Relaxed structures: Fm-3m SrSe(100) on Pnnm FeAs2(101)

2 cells of SrSe(100) on 1 of FeAs2(101), with [010] along [010]; the film is strained by −4.5% and −4.8% in the plane and +1.3% along its normal. The learned potential PET-MAD placed the film on the substrate, for up to three pairs of terminations. DFT then relaxed up to 6 Å on each side of the interface, with the rest of the substrate held and the rest of the film rigid, and the same atoms of each slab alone.

The interface (36 As, 18 Fe, 12 Se and 12 Sr atoms), relaxed in r2SCAN+rVV10:
78
Lattice="5.9521 0 0 0 5.9724 0 0 0 53.76" pbc="T T F"
As 0.867 1.219 7.184
As 2.109 4.206 7.178
Fe 2.918 2.101 7.608
Fe 0.061 5.087 7.606
As 5.118 2.955 7.755
As 3.812 5.944 7.754
As 2.159 2.828 9.621
As 0.819 5.809 9.622
Fe 2.988 0.652 10.055
Fe 5.941 3.637 10.056
As 5.124 1.507 10.459
As 3.806 4.496 10.46
As 2.158 1.445 12.097
As 0.818 4.431 12.097
Fe 0 2.266 12.545
Fe 2.976 5.252 12.545
As 5.134 0.1 12.994
As 3.794 3.087 12.994
As 2.158 0.072 14.61
As 0.818 3.058 14.61
Fe 0 0.893 15.058
Fe 2.976 3.879 15.058
As 3.794 1.714 15.507
As 5.134 4.7 15.507
As 0.818 1.685 17.122
As 2.158 4.671 17.122
Fe 2.976 2.506 17.571
Fe 0 5.492 17.571
As 3.794 0.341 18.02
As 5.134 3.327 18.02
As 0.818 0.312 19.635
As 2.158 3.298 19.635
Fe 2.976 1.133 20.084
Fe 0 4.119 20.084
As 5.134 1.954 20.532
As 3.794 4.94 20.532
As 2.158 1.925 22.148
As 0.818 4.911 22.148
Fe 0 2.746 22.597
Fe 2.976 5.732 22.597
As 5.134 0.581 23.045
As 3.794 3.567 23.045
As 2.146 0.514 24.678
As 0.83 3.501 24.678
Fe 0.016 1.384 25.099
Fe 2.96 4.37 25.099
As 3.826 2.186 25.521
As 5.102 5.172 25.522
As 0.849 2.005 27.359
As 2.126 4.991 27.359
Fe 3.048 2.876 27.522
Fe 5.88 5.862 27.522
As 3.811 0.758 28.012
As 5.116 3.744 28.013
Sr 0.029 0.198 30.669
Sr 2.942 3.184 30.667
Se 3.011 0.208 30.802
Se 5.911 3.194 30.802
Se 0.013 0.229 33.887
Sr 2.988 0.23 33.913
Se 2.957 3.215 33.886
Sr 5.934 3.216 33.913
Se 2.973 0.227 37.059
Sr 5.949 0.227 37.059
Sr 2.973 3.213 37.059
Se 5.949 3.213 37.059
Sr 2.973 0.227 40.224
Se 5.949 0.227 40.224
Se 2.973 3.213 40.224
Sr 5.949 3.213 40.224
Sr 0 0.231 43.396
Se 2.975 0.232 43.369
Sr 2.976 3.217 43.396
Se 5.951 3.218 43.369
Sr 2.976 0.232 46.477
Sr 0 3.219 46.477
Se 0.001 0.233 46.569
Se 2.977 3.22 46.569

The strained slab of Fm-3m SrSe(100) alone (12 Se and 12 Sr atoms), relaxed in r2SCAN+rVV10:
24
Lattice="5.9521 0 0 0 5.9724 0 0 0 30.24" pbc="T T F"
Se 2.974 0.207 7.195
Se 5.95 3.193 7.196
Sr 5.949 0.207 7.288
Sr 2.973 3.193 7.287
Sr 2.972 0.204 10.363
Se 5.948 0.205 10.393
Se 2.971 3.191 10.392
Sr 5.948 3.191 10.362
Se 2.97 0.202 13.535
Sr 5.946 0.202 13.535
Sr 2.97 3.188 13.535
Se 5.946 3.188 13.535
Sr 2.97 0.202 16.7
Se 5.946 0.202 16.7
Se 2.97 3.188 16.7
Sr 5.946 3.188 16.7
Se 2.973 0.206 19.845
Se 5.949 3.192 19.845
Sr 5.949 0.205 19.872
Sr 2.974 3.192 19.872
Sr 2.974 0.207 22.953
Se 5.951 0.208 23.045
Se 2.975 3.194 23.045
Sr 5.95 3.193 22.953
